Relaxed surfaces of MgSiSb2 (I-42d)

Miller indices refer to the conventional cell with roughly a = 6.4 Å, c = 11.7 Å. A slab's termination, or an adsorbate's site, needn't be the most stable one. Unless it was free, the lattice is the bulk crystal's, which may come from another functional.

A (110) slab (6 Mg, 12 Sb and 6 Si atoms), relaxed in r2SCAN:
24
Lattice="7.4389 0 0 -1.9428 7.1807 0 0 0 25.8991" pbc="T T F"
Sb 2.978 6.417 6.76
Sb -0.096 2.583 7.315
Si 6.978 0.065 7.828
Mg 2.491 3.814 7.775
Sb -0.687 6.163 9.355
Mg 2.028 7.136 9.367
Si -0.88 3.575 9.571
Sb 4.111 2.746 9.798
Sb 0.369 2.761 11.704
Mg -1.831 7.141 11.793
Si 2.838 3.536 11.905
Sb 2.952 6.121 11.86
Sb 3.924 2.53 14.039
Si 1.867 7.126 13.994
Mg -0.86 3.55 14.106
Sb -0.603 6.351 14.195
Sb 3.139 6.336 16.101
Si -1.851 7.165 16.328
Sb 0.285 2.572 16.544
Mg 2.999 3.546 16.532
Mg 3.462 0.224 18.124
Si 6.006 3.655 18.071
Sb -1.068 6.173 18.584
Sb 3.95 2.827 19.139

A (102) slab (10 Mg, 20 Sb and 10 Si atoms), relaxed in r2SCAN:
40
Lattice="6.3941 0 0 0 17.4103 0 0 0 23.2626" pbc="T T F"
Sb 4.732 2.455 6.851
Sb 4.325 15.138 6.996
Sb 5.138 6.503 7.057
Sb 4.75 10.576 7.381
Mg 5.861 17.362 7.693
Mg 6.025 13.1 7.807
Si 6.003 4.267 7.912
Si 6.161 8.579 8.126
Sb 1.916 8.607 9.349
Si 3.357 15.061 9.342
Mg 3.395 2.01 9.354
Mg 3.418 6.195 9.359
Sb 1.738 17.105 9.401
Si 3.292 10.805 9.509
Sb 1.848 12.936 9.548
Sb 1.521 4.153 9.592
Mg 0.039 8.259 11.523
Sb 4.87 15.145 11.482
Si 0.17 17.117 11.474
Sb 5.095 1.832 11.631
Sb 4.736 10.537 11.631
Mg 0.039 12.816 11.739
Si 0.17 3.958 11.789
Sb 4.87 5.93 11.781
Sb 1.848 8.138 13.715
Sb 1.521 16.922 13.671
Si 3.292 10.27 13.753
Mg 3.395 1.655 13.909
Sb 1.738 3.97 13.861
Si 3.357 6.014 13.92
Sb 1.916 12.467 13.913
Mg 3.418 14.88 13.903
Si 6.161 12.496 15.136
Si 6.003 16.807 15.351
Mg 6.025 7.975 15.456
Mg 5.861 3.713 15.57
Sb 4.75 10.499 15.881
Sb 5.138 14.572 16.206
Sb 4.325 5.936 16.266
Sb 4.732 1.21 16.412

A (101) slab (12 Mg, 24 Sb and 12 Si atoms), relaxed in r2SCAN with the first 22 atoms held:
48
Lattice="7.4389 0 0 -1.9428 11.5469 0 0 0 31.19" pbc="T T F"
Mg 4.691 1.308 12.08
Mg 0 7.081 12.08
Sb 3.602 3.813 12.783
Sb -1.089 9.586 12.783
Mg 0.971 3.078 13.486
Mg 3.719 8.852 13.486
Sb -0.285 5.447 14.361
Sb 2.463 11.22 14.361
Si 4.691 4.849 14.892
Si 0 10.622 14.892
Sb 0.686 1.228 15.595
Sb 3.434 7.001 15.595
Si 5.662 0.846 16.298
Si 0.971 6.619 16.298
Sb 4.573 3.134 16.829
Sb -0.117 8.908 16.829
Mg 1.943 2.616 17.704
Mg 4.691 8.389 17.704
Sb 0.854 5.121 18.407
Sb 3.602 10.894 18.407
Mg 5.662 4.386 19.11
Mg 0.971 10.16 19.11
Sb 2.027 7.273 7.405
Mg -0.625 7.796 8.349
Sb 5.173 10.091 8.536
Mg 4.649 2.339 8.616
Sb 2.246 4.519 8.604
Si -0.326 3.458 9.109
Si 2.839 9.071 9.222
Sb 1.533 11.394 9.779
Sb 6.064 5.673 10.015
Si -0.992 11.096 10.597
Si 3.594 5.386 10.729
Sb -0.059 1.879 11.186
Sb 2.614 7.653 11.338
Sb 4.297 6.759 19.832
Sb 1.822 1.058 20.03
Si 6.798 0.317 20.518
Si 1.907 6.203 20.533
Sb 5.575 2.496 21.218
Sb 0.482 8.268 21.434
Si 5.302 7.83 21.911
Si 3.167 1.926 22.152
Mg 1.751 10.753 22.376
Sb 2.302 4.515 22.593
Sb 4.599 10.296 22.579
Mg -0.703 4.433 22.931
Sb 4.561 6.1 23.801

A (116) slab (12 Mg, 24 Sb and 12 Si atoms), relaxed in r2SCAN with the first 16 atoms held:
48
Lattice="9.0426 0 0 0 14.7944 0 0 0 23.8528" pbc="T T F"
Mg 0 6.504 10.771
Si 4.521 6.504 10.771
Mg 2.261 13.901 10.771
Si 6.782 13.901 10.771
Sb 2.123 1.895 11.167
Sb 0.138 9.293 11.167
Sb 6.92 1.643 11.277
Sb 4.383 9.04 11.277
Si 0 2.359 12.576
Mg 4.521 2.359 12.576
Si 2.261 9.756 12.576
Mg 6.782 9.756 12.576
Sb 4.659 5.147 12.972
Sb 6.644 12.545 12.972
Sb 8.905 4.895 13.082
Sb 2.399 12.292 13.082
Sb 0.213 3.111 7.232
Sb 2.048 10.509 7.232
Sb 4.307 2.773 7.495
Sb 6.996 10.17 7.495
Mg 8.279 0.579 7.797
Mg 3.024 7.976 7.797
Si 5.571 0.701 7.913
Si 5.732 8.098 7.913
Mg 6.903 3.349 8.781
Mg 4.4 10.747 8.781
Si 2.136 3.189 8.893
Si 0.125 10.586 8.893
Sb 6.642 6.188 9.369
Sb 4.662 13.585 9.369
Sb 2.383 5.753 9.46
Sb 8.92 13.15 9.46
Si 6.723 5.449 14.416
Mg 2.259 5.597 14.424
Si 4.58 12.846 14.416
Mg 0.002 12.995 14.424
Sb 0.373 1.05 14.833
Sb 1.888 8.447 14.833
Sb 4.688 0.6 14.903
Sb 6.616 7.997 14.903
Si 2.695 1.938 15.551
Si 8.608 9.335 15.551
Mg 6.96 2.064 15.772
Mg 4.343 9.461 15.772
Sb 3.173 4.104 16.708
Sb 8.131 11.502 16.708
Sb 6.041 4.47 16.758
Sb 5.262 11.868 16.758

A (112) slab (6 Mg, 12 Sb and 6 Si atoms), relaxed in r2SCAN with the first 8 atoms held:
24
Lattice="7.4389 0 0 0 9.0426 0 0 0 22.5078" pbc="T T F"
Sb 7.321 4.383 10.75
Sb 3.602 6.92 10.75
Sb 7.154 0.138 10.969
Sb 3.434 2.123 10.969
Si 4.691 0 11.757
Si 0.971 2.261 11.757
Mg 4.691 4.521 11.757
Mg 0.971 6.782 11.757
Sb 2.574 5.982 6.793
Sb 6.204 7.643 7.042
Si 0.257 5.775 7.827
Mg 3.868 3.731 7.911
Sb 6.643 3.484 8.108
Sb 2.972 1.057 8.217
Mg 0.169 0.739 8.28
Si 3.909 7.647 8.299
Sb 0.934 2.427 14.354
Sb 4.603 8.798 14.354
Sb 4.194 4.661 14.5
Sb 0.532 6.4 14.468
Mg 1.847 8.832 14.693
Mg 5.628 2.321 14.777
Si 5.581 6.655 15.515
Si 1.863 4.48 15.703

A (103) slab (16 Mg, 32 Sb and 16 Si atoms), relaxed in r2SCAN with the first 22 atoms held:
64
Lattice="11.7092 0 0 3.4916 12.3023 0 0 0 27.7327" pbc="T T F"
Sb 6.546 3.127 11.873
Sb 8.291 9.278 11.873
Mg 8.323 0.961 12.19
Mg 10.069 7.112 12.19
Sb 10.867 2.103 12.609
Sb 12.613 8.254 12.609
Mg 2.469 5.946 13.028
Mg 4.214 12.097 13.028
Sb 3.373 0.704 13.345
Sb 5.119 6.855 13.345
Si 6.577 4.78 13.866
Si 8.323 10.931 13.866
Sb 9.015 5.547 14.285
Sb 10.761 11.698 14.285
Si 10.686 3.614 14.705
Si 12.432 9.765 14.705
Sb 13.017 4.614 15.226
Sb 14.763 10.765 15.226
Mg 3.086 2.448 15.543
Mg 4.832 8.599 15.543
Sb 5.63 3.59 15.962
Sb 7.376 9.741 15.962
Sb 7.748 2.737 7.344
Sb 8.899 8.307 7.868
Si 5.343 2.984 8.128
Sb 11.592 1.909 8.282
Sb 13.414 7.754 8.408
Si 9.199 1.067 8.63
Mg 3.911 5.45 8.75
Si 10.937 7.102 8.842
Sb 6.479 7.108 9.03
Mg 1.679 0.011 9.239
Sb 4.432 0.807 9.203
Mg 7.469 4.541 9.619
Mg 9.264 10.605 9.585
Sb 11.977 11.364 9.956
Sb 10.194 5.13 10.138
Si 11.874 3.233 10.518
Si 13.606 9.349 10.469
Sb 2.579 4.118 10.883
Sb 4.317 10.2 10.879
Si 6.006 8.255 11.322
Si 4.187 2.141 11.41
Mg 8.877 7.414 16.409
Mg 7.239 1.213 16.473
Sb 9.903 2.134 16.698
Sb 11.521 8.335 16.692
Si 11.365 0.026 17.313
Si 12.852 6.175 17.295
Sb 2.123 0.779 17.64
Sb 3.555 7.087 17.573
Si 5.334 5.294 17.968
Si 7.265 11.093 18.137
Mg 11.9 10.436 18.54
Mg 9.3 4.124 18.723
Sb 7.5 6.547 18.692
Sb 9.617 12.127 18.821
Si 6.597 2.327 19.091
Mg 1.879 3.162 19.125
Mg 4.037 9.331 19.242
Sb 11.833 5.31 19.481
Sb 14.129 11.585 19.645
Sb 4.6 3.676 19.824
Sb 6.816 9.133 19.885

A (103) slab (16 Mg, 32 Sb and 16 Si atoms), relaxed in r2SCAN with the first 22 atoms held:
64
Lattice="11.7092 0 0 3.4916 12.3023 0 0 0 27.7327" pbc="T T F"
Sb 6.546 3.127 11.873
Sb 8.291 9.278 11.873
Mg 8.323 0.961 12.19
Mg 10.069 7.112 12.19
Sb 10.867 2.103 12.609
Sb 12.613 8.254 12.609
Mg 2.469 5.946 13.028
Mg 4.214 12.097 13.028
Sb 3.373 0.704 13.345
Sb 5.119 6.855 13.345
Si 6.577 4.78 13.866
Si 8.323 10.931 13.866
Sb 9.015 5.547 14.285
Sb 10.761 11.698 14.285
Si 10.686 3.614 14.705
Si 12.432 9.765 14.705
Sb 13.017 4.614 15.226
Sb 14.763 10.765 15.226
Mg 3.086 2.448 15.543
Mg 4.832 8.599 15.543
Sb 5.63 3.59 15.962
Sb 7.376 9.741 15.962
Sb 7.744 2.734 7.331
Sb 8.907 8.307 7.878
Si 5.332 2.985 8.097
Sb 11.591 1.906 8.287
Sb 13.422 7.746 8.412
Si 9.19 1.089 8.649
Mg 3.914 5.43 8.74
Si 10.944 7.098 8.847
Sb 6.48 7.11 9.026
Mg 1.684 0.008 9.237
Sb 4.434 0.814 9.198
Mg 7.456 4.529 9.606
Mg 9.267 10.613 9.584
Sb 11.976 11.37 9.966
Sb 10.187 5.129 10.139
Si 11.874 3.237 10.517
Si 13.603 9.353 10.466
Sb 2.579 4.118 10.886
Sb 4.316 10.2 10.882
Si 6.006 8.254 11.32
Si 4.188 2.14 11.406
Mg 8.872 7.409 16.406
Mg 7.243 1.211 16.47
Sb 9.919 2.123 16.696
Sb 11.512 8.343 16.698
Si 11.376 0.018 17.319
Si 12.833 6.175 17.286
Sb 2.136 0.771 17.639
Sb 3.534 7.09 17.588
Si 5.33 5.305 17.961
Si 7.279 11.094 18.138
Mg 11.912 10.451 18.531
Mg 9.137 4.05 18.738
Sb 7.49 6.556 18.687
Sb 9.629 12.142 18.833
Si 6.595 2.347 19.098
Mg 1.932 3.135 19.14
Mg 4.045 9.337 19.248
Sb 11.767 5.192 19.403
Sb 14.134 11.59 19.653
Sb 4.621 3.709 19.856
Sb 6.821 9.138 19.893

A (114) slab (10 Mg, 20 Sb and 10 Si atoms), relaxed in r2SCAN with the first 16 atoms held:
40
Lattice="9.0426 0 0 4.5213 10.8011 0 0 0 25.5981" pbc="T T F"
Si 4.521 6.461 10.945
Mg 9.043 6.461 10.945
Sb 9.181 9.277 10.869
Sb 4.383 9.046 11.02
Sb 2.123 1.984 12.105
Mg 6.782 9.969 12.181
Si 11.303 9.969 12.181
Sb 6.92 1.753 12.256
Sb 4.659 5.492 13.342
Mg 4.521 2.676 13.417
Si 9.043 2.676 13.417
Sb 8.905 5.261 13.493
Sb 11.165 9 14.578
Si 6.782 6.184 14.654
Mg 11.303 6.184 14.654
Sb 6.92 8.769 14.729
Sb 7.535 9.539 7.008
Sb 11.635 10.748 7.334
Si 6.054 7.72 7.923
Sb 8.98 2.343 7.957
Sb 4.159 2.209 8.323
Mg 3.385 8.029 8.282
Mg 5.29 10.463 8.543
Si 9.372 10.537 8.639
Mg 6.641 2.895 9.578
Sb 6.65 5.894 9.604
Si 2.048 2.86 9.656
Sb 2.365 5.593 9.678
Sb 9.143 1.712 15.841
Sb 4.197 1.445 15.918
Mg 4.498 9.695 15.927
Si 9.087 9.681 15.91
Mg 6.605 2.56 16.634
Sb 6.38 5.339 17.104
Sb 2.077 4.696 17.198
Si 2.144 2.087 17.448
Si 3.98 6.241 17.579
Mg 8.939 6.408 17.78
Sb 12.6 8.576 18.395
Sb 9.742 8.977 18.359
